Relaxed surfaces of Sn2Ni6Cd2Tl (R-3m)

Miller indices refer to the conventional cell with roughly a = 5.2 Å, c = 46.2 Å. A slab's termination, or an adsorbate's site, needn't be the most stable one. Unless it was free, the lattice is the bulk crystal's, which may come from another functional.

A (0001) slab (4 Cd, 12 Ni, 4 Sn and 2 Tl atoms), relaxed in RPBE:
22
Lattice="5.2991 0 0 -2.6495 4.5891 0 0 0 28.7194" pbc="T T F"
Tl 0 0 7.269
Cd 2.65 1.53 8.845
Cd 0 3.059 8.757
Sn 0 0 11.004
Ni -1.284 2.318 11.113
Ni 1.284 2.318 11.113
Ni 0 4.542 11.113
Ni 0 1.52 13.28
Sn 2.65 1.53 13.25
Ni -1.333 3.829 13.28
Ni 1.333 3.829 13.28
Ni 1.316 0.76 15.439
Ni 3.983 0.76 15.439
Ni 2.65 3.069 15.439
Sn 0 3.059 15.469
Ni 2.65 0.048 17.607
Ni 1.366 2.271 17.607
Ni 3.933 2.271 17.607
Sn 0 0 17.716
Cd 0 3.059 19.874
Cd 2.65 1.53 19.962
Tl 0 0 21.45

A (0001) slab with H added as an adsorbate (12 Cd, 1 H, 36 Ni, 12 Sn and 6 Tl atoms), relaxed in RPBE with the first 33 atoms held:
67
Lattice="0 9.1783 0 -7.9486 4.5891 0 0 0 28.7194" pbc="T T F"
Tl 0 0 6.019
Tl -2.65 4.589 6.019
Tl -5.299 9.178 6.019
Cd -5.299 3.059 7.507
Cd 0 3.059 7.507
Cd -2.65 7.649 7.507
Cd -2.65 1.53 7.595
Cd -5.299 6.119 7.595
Cd 0 6.119 7.595
Sn 0 0 9.754
Sn -2.65 4.589 9.754
Sn -5.299 9.178 9.754
Ni -4.015 2.318 9.863
Ni -1.284 2.318 9.863
Ni -5.299 4.542 9.863
Ni 0 4.542 9.863
Ni -6.665 6.907 9.863
Ni -3.933 6.907 9.863
Ni -1.366 6.907 9.863
Ni -2.65 9.131 9.863
Ni -6.583 11.497 9.863
Sn -2.65 1.53 12
Ni 0 1.52 12.03
Ni -6.632 3.829 12.03
Ni -3.966 3.829 12.03
Ni -1.333 3.829 12.03
Sn -5.299 6.119 12
Ni -2.65 6.109 12.03
Sn 0 6.119 12
Ni -6.616 8.418 12.03
Ni -3.983 8.418 12.03
Ni -1.316 8.418 12.03
Ni -5.299 10.698 12.03
Ni -1.317 0.763 14.198
Sn -5.3 3.065 14.217
Ni -2.648 3.061 14.204
Sn -0.003 3.061 14.206
Ni -6.635 5.344 14.18
Ni -3.97 5.352 14.188
Ni -1.326 5.352 14.204
Sn -2.655 7.646 14.217
Ni -5.295 7.663 14.18
Ni -0.004 7.662 14.19
Ni -6.619 9.937 14.198
Ni -3.988 9.94 14.19
Ni -6.586 6.862 16.299
Ni -2.653 9.228 16.342
Ni -6.668 11.451 16.342
Ni -1.368 2.278 16.375
Ni -5.308 4.644 16.371
Sn -2.664 4.598 16.446
Ni -0.007 4.635 16.375
Ni -4.026 6.864 16.371
Ni -1.289 6.874 16.359
Ni -3.948 11.446 16.359
Sn 0 0.007 16.479
Sn -5.305 9.174 16.479
Cd -5.33 3.076 18.631
Cd -0.006 3.063 18.584
Cd -2.679 7.667 18.631
Cd -5.285 6.11 18.71
Cd -7.941 10.716 18.699
Cd -2.653 10.698 18.699
H -6.717 6.937 19.894
Tl -2.685 4.61 20.188
Tl -0.113 8.979 20.481
Tl -5.183 9.375 20.481

A (0001) slab with H added as an adsorbate (12 Cd, 1 H, 36 Ni, 12 Sn and 6 Tl atoms), relaxed in RPBE with the first 33 atoms held:
67
Lattice="0 9.1783 0 -7.9486 4.5891 0 0 0 28.7194" pbc="T T F"
Tl 0 0 6.019
Tl -2.65 4.589 6.019
Tl -5.299 9.178 6.019
Cd -5.299 3.059 7.507
Cd 0 3.059 7.507
Cd -2.65 7.649 7.507
Cd -2.65 1.53 7.595
Cd -5.299 6.119 7.595
Cd 0 6.119 7.595
Sn 0 0 9.754
Sn -2.65 4.589 9.754
Sn -5.299 9.178 9.754
Ni -4.015 2.318 9.863
Ni -1.284 2.318 9.863
Ni -5.299 4.542 9.863
Ni 0 4.542 9.863
Ni -6.665 6.907 9.863
Ni -3.933 6.907 9.863
Ni -1.366 6.907 9.863
Ni -2.65 9.131 9.863
Ni -6.583 11.497 9.863
Sn -2.65 1.53 12
Ni 0 1.52 12.03
Ni -6.632 3.829 12.03
Ni -3.966 3.829 12.03
Ni -1.333 3.829 12.03
Sn -5.299 6.119 12
Ni -2.65 6.109 12.03
Sn 0 6.119 12
Ni -6.616 8.418 12.03
Ni -3.983 8.418 12.03
Ni -1.316 8.418 12.03
Ni -5.299 10.698 12.03
Ni -1.318 0.764 14.194
Sn -5.301 3.061 14.203
Ni -2.65 3.067 14.194
Sn 0 3.061 14.221
Ni -1.324 5.348 14.206
Ni -6.631 5.353 14.193
Ni -3.966 5.354 14.187
Ni -5.298 7.656 14.193
Sn -2.648 7.65 14.203
Ni 0 7.661 14.19
Ni -6.625 9.937 14.206
Ni -3.983 9.943 14.187
Ni -5.294 4.637 16.34
Ni -1.284 6.867 16.346
Ni -2.655 9.226 16.34
Ni -6.665 11.455 16.346
Ni -1.375 2.275 16.363
Ni 0 4.616 16.409
Ni -6.573 6.864 16.361
Ni -3.988 6.872 16.353
Ni -3.96 11.46 16.353
Sn 0 0.009 16.466
Sn -2.652 4.59 16.457
Sn -5.297 9.179 16.457
Cd 0.001 3.015 18.598
Cd -5.363 3.111 18.641
Cd -2.586 7.7 18.641
Cd -5.237 6.114 18.671
Cd 0 6.148 18.699
Cd -2.709 10.706 18.67
Tl -2.727 4.663 20.217
Tl -5.22 9.255 20.212
H -7.919 6.822 20.262
Tl 0.001 9.094 20.774

A (0001) slab (12 Cd, 36 Ni, 12 Sn and 6 Tl atoms), relaxed in RPBE with the first 33 atoms held:
66
Lattice="0 9.1783 0 -7.9486 4.5891 0 0 0 28.7194" pbc="T T F"
Tl 0 0 6.019
Tl -2.65 4.589 6.019
Tl -5.299 9.178 6.019
Cd -5.299 3.059 7.507
Cd 0 3.059 7.507
Cd -2.65 7.649 7.507
Cd -2.65 1.53 7.595
Cd -5.299 6.119 7.595
Cd 0 6.119 7.595
Sn 0 0 9.754
Sn -2.65 4.589 9.754
Sn -5.299 9.178 9.754
Ni -4.015 2.318 9.863
Ni -1.284 2.318 9.863
Ni -5.299 4.542 9.863
Ni 0 4.542 9.863
Ni -6.665 6.907 9.863
Ni -3.933 6.907 9.863
Ni -1.366 6.907 9.863
Ni -2.65 9.131 9.863
Ni -6.583 11.497 9.863
Sn -2.65 1.53 12
Ni 0 1.52 12.03
Ni -6.632 3.829 12.03
Ni -3.966 3.829 12.03
Ni -1.333 3.829 12.03
Sn -5.299 6.119 12
Ni -2.65 6.109 12.03
Sn 0 6.119 12
Ni -6.616 8.418 12.03
Ni -3.983 8.418 12.03
Ni -1.316 8.418 12.03
Ni -5.299 10.698 12.03
Ni -1.319 0.761 14.191
Sn -5.302 3.061 14.219
Ni -2.652 3.071 14.192
Sn -0.003 3.061 14.219
Ni -6.635 5.351 14.191
Ni -3.968 5.35 14.192
Ni -1.336 5.351 14.192
Ni -5.302 7.66 14.191
Sn -2.652 7.65 14.219
Ni -0.003 7.66 14.192
Ni -6.618 9.94 14.191
Ni -3.985 9.94 14.192
Ni -3.938 2.273 16.359
Ni -1.372 2.272 16.358
Ni -5.304 4.641 16.358
Ni -0.004 4.641 16.358
Ni -6.587 6.863 16.357
Ni -4.022 6.862 16.358
Ni -1.288 6.863 16.359
Ni -2.654 9.23 16.357
Ni -6.671 11.451 16.357
Sn -0.005 0.003 16.471
Sn -2.654 4.592 16.473
Sn -5.304 9.181 16.471
Cd -5.309 3.067 18.625
Cd -0.007 3.064 18.626
Cd -2.661 7.653 18.625
Cd -2.657 1.534 18.722
Cd -5.312 6.126 18.722
Cd -0.008 6.123 18.722
Tl -2.662 4.596 20.228
Tl -5.304 9.195 20.247
Tl -0.017 9.174 20.247
